Relaxed surfaces of ScInRb2O4 (P-3m1)

Miller indices refer to the conventional cell with roughly a = 3.3 Å, c = 12.8 Å. A slab's termination, or an adsorbate's site, needn't be the most stable one. Unless it was free, the lattice is the bulk crystal's, which may come from another functional.

A (0001) slab (2 In, 8 O, 4 Rb and 2 Sc atoms), relaxed in r2SCAN with the first 6 atoms held:
16
Lattice="3.295 0 0 0 5.7071 0 0 0 28.6977" pbc="T T F"
O 0 1.902 12.3
O 1.647 4.756 12.3
Rb 1.647 0.951 14.388
Rb 0 3.805 14.388
O 0 1.902 16.511
O 1.647 4.756 16.511
Rb 1.647 4.802 8.237
O 1.647 0.93 10.046
O 0 3.824 10.013
In 1.647 2.83 11.126
In 0 0.016 11.193
Sc 1.647 2.867 17.523
Sc 0 5.667 17.626
O 0 3.777 18.591
O 1.647 0.984 18.657
Rb 0 1.983 20.458

A (01-12) slab (4 In, 16 O, 8 Rb and 4 Sc atoms), relaxed in r2SCAN:
32
Lattice="3.295 0 0 0 14.0125 0 0 0 26.3166" pbc="T T F"
Rb 0 4.477 8.147
O 0 1.8 8.235
O 1.647 6.763 8.802
Sc 1.647 1.454 9.345
In 0 8.007 9.347
Rb 0 11.644 9.383
O 1.647 9.5 9.584
O 0 0.567 10.635
O 1.647 2.993 10.618
Rb 1.647 5.528 11.369
O 0 7.891 11.503
Sc 0 2.317 11.899
In 1.647 9.306 11.875
O 0 10.719 12.197
Rb 1.647 13.065 12.217
O 1.647 1.749 13.157
O 0 4.062 13.159
Rb 0 6.759 14.099
O 1.647 9.105 14.12
Sc 1.647 3.494 14.418
In 0 10.518 14.441
O 1.647 11.932 14.814
Rb 0 0.283 14.947
O 0 2.818 15.698
O 1.647 5.244 15.681
O 0 10.323 16.732
Rb 1.647 8.179 16.933
Sc 0 4.357 16.972
In 1.647 11.816 16.97
O 0 13.061 17.515
O 1.647 4.011 18.082
Rb 1.647 1.334 18.17

A (11-23) slab (14 In, 56 O, 28 Rb and 14 Sc atoms), relaxed in r2SCAN:
112
Lattice="11.4142 0 0 2.8535 13.7189 0 0 0 26.658" pbc="T T F"
Rb 10.642 2.681 7.167
O 9.64 5.267 7.507
Rb 4.921 3.164 7.672
In 11.436 5.913 8.185
O 1.801 6.897 8.215
Rb 3.703 8.9 8.159
Rb 9.595 9.264 8.437
O 10.945 0.489 8.56
O 5.189 0.63 8.608
O 4.727 11.514 8.568
O 10.448 11.755 8.574
O 6.822 4.282 9.044
Sc 3.041 12.459 9.02
O 1.01 4.272 9.091
Sc 8.718 12.604 9.053
Rb 2.057 1.706 9.316
Rb 7.803 1.712 9.265
In 8.63 5.207 9.435
In 2.787 5.497 9.619
O 4.594 6.523 9.832
O 10.405 6.499 9.94
O 7.615 11.072 9.886
O 13.266 11.087 9.942
Rb 6.587 8.342 10.221
Sc 5.614 11.652 10.362
Sc 11.322 11.766 10.396
O 3.794 3.788 10.472
Rb 12.43 8.462 10.462
O 9.574 3.698 10.597
In 5.714 4.84 10.836
O 3.92 12.861 10.811
O 9.578 12.928 10.856
In 11.417 4.71 11.099
Rb 10.574 1.262 11.204
Rb 4.827 1.359 11.239
O 7.604 5.911 11.284
O 10.457 10.291 11.413
O 1.817 5.848 11.488
O 4.749 10.24 11.467
Sc 2.811 11.344 11.888
Sc 8.504 11.345 11.868
O 6.671 3.202 12.097
Rb 9.479 7.777 12.128
O 1.003 3.1 12.177
Rb 3.775 7.771 12.178
O 6.649 12.292 12.179
O 12.357 12.321 12.219
In 8.536 4.207 12.516
In 2.868 4.155 12.598
Rb 7.68 0.675 12.907
O 4.728 5.231 12.906
O 7.606 9.771 12.928
O 13.306 9.783 12.942
Rb 1.957 0.611 12.98
O 10.426 5.215 12.98
Sc 5.707 10.751 13.329
Sc 11.414 10.751 13.329
O 9.549 2.569 13.678
Rb 6.603 7.173 13.678
O 3.808 11.732 13.73
O 9.522 11.72 13.716
O 3.833 2.553 13.752
Rb 12.295 7.109 13.751
In 5.692 3.629 14.06
In 11.439 3.577 14.142
O 10.471 9.182 14.439
Rb 4.785 0.012 14.48
Rb 10.496 0.007 14.53
O 7.558 4.684 14.481
O 4.766 9.21 14.479
O 1.889 4.582 14.561
Sc 2.91 10.158 14.79
Sc 8.603 10.159 14.77
O 6.743 1.936 15.17
O 12.371 11.212 15.245
O 6.665 11.262 15.191
O 0.956 1.872 15.374
Rb 3.733 6.425 15.419
Rb 9.401 6.521 15.454
In 8.558 3.073 15.559
In 2.846 2.944 15.822
O 1.836 8.574 15.802
O 7.494 8.642 15.847
O 10.401 4.085 16.061
O 4.767 3.996 16.186
Rb 10.399 13.041 16.196
Sc 11.506 9.736 16.262
Sc 5.8 9.851 16.296
Rb 4.827 13.161 16.437
O 9.57 1.285 16.718
O 9.563 10.415 16.716
O 3.967 1.261 16.826
O 3.799 10.431 16.772
In 5.773 2.286 17.039
In 11.344 2.576 17.223
Rb 6.503 6.078 17.342
Rb 12.172 6.071 17.393
O 1.738 3.502 17.614
O 7.551 3.512 17.567
Sc 2.696 8.899 17.605
Sc 8.373 9.043 17.638
O 3.371 7.153 18.05
O 9.029 7.294 18.098
O 12.38 9.747 18.084
O 6.687 9.989 18.09
Rb 13.233 12.238 18.221
O 6.759 0.887 18.443
In 8.539 1.87 18.473
Rb 7.711 12.603 18.499
Rb 3.64 4.619 18.986
O 10.335 2.517 19.151
Rb 9.333 5.103 19.491

A (10-12) slab (4 In, 16 O, 8 Rb and 4 Sc atoms), relaxed in r2SCAN:
32
Lattice="3.295 0 0 0 14.0125 0 0 0 26.3774" pbc="T T F"
O 0 4.074 8.003
Rb 0 1.337 8.31
O 1.647 12.966 9.063
In 1.647 4.48 9.203
Rb 0 8.206 9.356
Sc 0 11.805 9.563
O 1.647 10.316 9.797
O 0 5.377 10.5
O 1.647 2.793 10.553
Rb 1.647 0.282 11.486
O 0 11.893 11.559
In 0 3.507 11.851
Sc 1.647 10.488 11.931
Rb 1.647 6.835 12.197
O 0 9.178 12.301
O 0 1.719 13.226
O 1.647 4.159 13.151
O 1.647 10.712 14.076
Rb 0 13.055 14.181
Sc 0 9.402 14.447
In 1.647 2.37 14.526
O 1.647 7.997 14.819
Rb 0 5.595 14.892
O 0 3.085 15.825
O 1.647 0.5 15.877
O 0 9.573 16.581
Sc 1.647 8.084 16.814
Rb 1.647 11.684 17.021
In 0 1.397 17.174
O 0 6.923 17.314
Rb 1.647 4.54 18.068
O 1.647 1.803 18.374

A (11-22) slab (7 In, 28 O, 14 Rb and 7 Sc atoms), relaxed in r2SCAN:
56
Lattice="5.7071 0 0 0 13.215 0 0 0 27.0779" pbc="T T F"
Rb 2.148 3.744 7.224
O 2.374 1.361 8.425
O 4.084 5.068 8.385
Rb 3.605 9.321 8.598
O 4.712 11.917 8.702
Rb 5.026 2.417 8.936
In 0.023 6.098 8.932
O 1.751 7.152 8.851
Sc 3.017 12.869 9.069
O 1.03 4.595 10.03
O 1.868 11.534 10.104
In 2.882 5.755 10.226
Sc 5.597 12.171 10.493
O 4.685 6.946 10.571
O 3.901 0.205 10.814
Rb 0.96 8.925 10.852
Rb 2.026 2.316 11.012
O 3.852 4.309 11.621
O 4.734 10.881 11.732
In 0.012 5.339 11.952
Sc 2.798 11.997 12.032
O 1.871 6.444 12.142
O 0.938 12.99 12.245
Rb 3.765 8.473 12.647
Rb 4.817 1.881 12.762
O 0.981 3.872 13.276
O 1.9 10.553 13.253
In 2.854 4.964 13.539
Sc 0 11.572 13.539
O 4.727 6.057 13.802
O 3.807 12.591 13.825
Rb 0.89 8.048 14.316
Rb 1.942 1.456 14.431
O 4.769 10.154 14.833
O 3.836 3.485 14.936
Sc 2.909 11.147 15.046
In 5.695 4.59 15.126
O 0.973 12.263 15.346
O 1.855 5.619 15.457
Rb 3.681 7.613 16.065
Rb 4.747 1.003 16.226
O 1.806 9.724 16.264
O 1.022 2.983 16.507
Sc 0.11 10.973 16.585
In 2.825 4.174 16.852
O 4.677 5.333 17.047
O 3.839 11.61 16.974
Sc 2.69 10.275 18.009
In 5.684 3.83 18.146
Rb 0.681 7.512 18.142
O 3.956 2.776 18.226
O 0.995 11.227 18.376
Rb 2.102 0.608 18.479
O 1.623 4.861 18.693
O 3.333 8.568 18.653
Rb 3.559 6.185 19.853

A (10-10) slab (4 In, 16 O, 8 Rb and 4 Sc atoms), relaxed in r2SCAN with the first 16 atoms held:
32
Lattice="3.295 0 0 0 12.7977 0 0 0 28.2653" pbc="T T F"
O 1.647 1.057 11.755
O 1.647 5.268 11.755
Rb 1.647 9.618 11.755
Sc 0 0 12.706
In 0 6.399 12.706
Rb 1.647 3.18 13.657
O 1.647 7.53 13.657
O 1.647 11.741 13.657
O 0 1.057 14.608
O 0 5.268 14.608
Rb 0 9.618 14.608
Sc 1.647 0 15.559
In 1.647 6.399 15.559
Rb 0 3.18 16.511
O 0 7.53 16.511
O 0 11.741 16.511
Rb 1.647 3.117 7.736
O 0 5.222 8.876
O 0 1.11 9.058
In 1.647 6.256 9.849
Sc 1.647 0.138 9.995
O 0 7.443 10.705
Rb 0 3.218 10.792
O 0 11.798 10.847
O 1.647 1 17.419
Rb 1.647 9.58 17.473
O 1.647 5.355 17.561
Sc 0 12.66 18.27
In 0 6.542 18.416
O 1.647 11.688 19.207
O 1.647 7.576 19.389
Rb 0 9.681 20.529

A (11-22) slab (7 In, 28 O, 14 Rb and 7 Sc atoms), relaxed in r2SCAN:
56
Lattice="5.7071 0 0 0 13.215 0 0 0 27.0586" pbc="T T F"
Rb 0.698 9.742 7.235
O 0.678 7.289 8.29
O 3.879 4.48 8.482
Rb 5.075 1.933 8.57
O 4.487 10.874 8.599
In 5.599 5.543 8.848
Rb 3.542 8.251 8.926
O 1.104 12.843 9.048
Sc 2.842 11.842 9.169
O 0.98 4.049 9.922
O 1.875 10.441 10.152
In 2.939 4.78 10.349
Sc 5.687 11.544 10.319
O 4.645 6.093 10.723
O 3.821 12.617 10.689
Rb 1.903 1.502 10.899
Rb 0.839 8.12 10.983
O 3.872 3.393 11.669
O 4.735 10.138 11.711
In 0.009 4.571 11.948
Sc 2.852 11.102 12.036
O 1.91 5.617 12.135
O 0.959 12.162 12.188
Rb 4.796 1.021 12.68
Rb 3.748 7.688 12.735
O 0.976 3.065 13.216
O 1.909 9.72 13.269
In 2.854 4.143 13.529
Sc 0 10.75 13.529
O 4.731 5.221 13.843
O 3.799 11.781 13.789
Rb 1.959 0.597 14.323
Rb 0.911 7.265 14.378
O 3.797 2.669 14.924
O 4.748 9.339 14.87
Sc 2.855 10.399 15.023
In 5.699 3.715 15.11
O 0.973 11.363 15.348
O 1.836 4.893 15.389
Rb 4.868 0.165 16.075
Rb 3.804 6.783 16.16
O 1.062 2.193 16.335
O 1.886 8.884 16.37
In 2.768 3.506 16.709
Sc 0.02 9.957 16.739
O 3.832 11.059 16.907
O 4.727 4.236 17.136
Sc 2.865 9.659 17.89
O 4.603 8.658 18.011
Rb 2.165 0.034 18.133
In 0.108 2.743 18.211
Rb 0.632 6.353 18.489
O 1.221 10.627 18.46
O 1.828 3.805 18.576
O 5.029 0.997 18.769
Rb 5.009 11.759 19.823

A (10-12) slab (6 In, 24 O, 12 Rb and 6 Sc atoms), relaxed in r2SCAN with the first 18 atoms held:
48
Lattice="3.295 0 0 0 14.0125 0 0 0 31.5897" pbc="T T F"
O 0 1.712 13.162
O 1.647 4.165 13.215
Rb 0 13.043 14.05
O 1.647 10.716 14.053
In 1.647 2.357 14.492
Sc 0 9.364 14.492
Rb 0 5.685 14.934
O 1.647 8.011 14.93
O 1.647 0.549 15.768
O 0 3.003 15.821
O 0 9.554 16.66
Rb 1.647 11.881 16.656
In 0 1.195 17.098
Sc 1.647 8.202 17.098
Rb 1.647 4.522 17.54
O 0 6.849 17.536
O 1.647 1.841 18.427
O 0 13.4 18.375
O 0 4.081 8.017
Rb 0 1.336 8.29
O 1.647 12.939 9.043
In 1.647 4.486 9.219
Rb 0 8.18 9.352
Sc 0 11.77 9.551
O 1.647 10.285 9.789
O 0 5.383 10.522
O 1.647 2.817 10.57
Rb 1.647 0.29 11.422
O 0 11.866 11.542
In 0 3.521 11.872
Sc 1.647 10.454 11.939
Rb 1.647 6.838 12.222
O 0 9.145 12.323
O 1.647 8.421 19.267
Rb 0 10.727 19.368
In 1.647 0.031 19.718
Sc 0 7.111 19.651
O 1.647 5.7 20.048
Rb 0 3.262 20.168
O 0 0.736 21.02
O 1.647 12.183 21.068
O 0 7.28 21.8
Sc 1.647 5.795 22.039
Rb 1.647 9.386 22.238
In 0 13.079 22.371
O 0 4.626 22.547
Rb 1.647 2.217 23.3
O 1.647 13.484 23.573

A (01-12) slab (6 In, 24 O, 12 Rb and 6 Sc atoms), relaxed in r2SCAN with the first 18 atoms held:
48
Lattice="3.295 0 0 0 14.0125 0 0 0 31.5289" pbc="T T F"
O 1.647 1.747 13.154
O 0 4.064 13.162
Rb 0 6.778 14.035
O 1.647 9.072 14.053
Sc 1.647 3.487 14.461
In 0 10.493 14.461
Rb 0 0.195 14.888
O 1.647 11.913 14.869
O 0 2.909 15.76
O 1.647 5.227 15.768
Rb 1.647 7.941 16.641
O 0 10.234 16.66
Sc 0 4.649 17.068
In 1.647 11.655 17.068
Rb 1.647 1.357 17.494
O 0 13.076 17.475
O 1.647 4.071 18.367
O 0 6.389 18.375
Rb 0 4.477 8.113
O 0 1.798 8.237
O 1.647 6.76 8.774
Sc 1.647 1.453 9.35
In 0 8.008 9.32
Rb 0 11.645 9.351
O 1.647 9.504 9.553
O 0 0.566 10.641
O 1.647 2.991 10.622
Rb 1.647 5.522 11.339
O 0 7.89 11.471
In 1.647 9.319 11.849
Sc 0 2.322 11.903
O 0 10.729 12.181
Rb 1.647 13.038 12.198
Rb 0 9.11 19.331
O 1.647 11.419 19.348
Sc 1.647 5.813 19.626
In 0 12.828 19.68
O 1.647 0.246 20.058
Rb 0 2.613 20.19
O 0 5.145 20.907
O 1.647 7.57 20.888
O 0 12.644 21.976
In 1.647 0.127 22.208
Sc 0 6.683 22.179
Rb 1.647 10.503 22.178
O 0 1.375 22.755
O 1.647 6.338 23.292
Rb 1.647 3.658 23.416
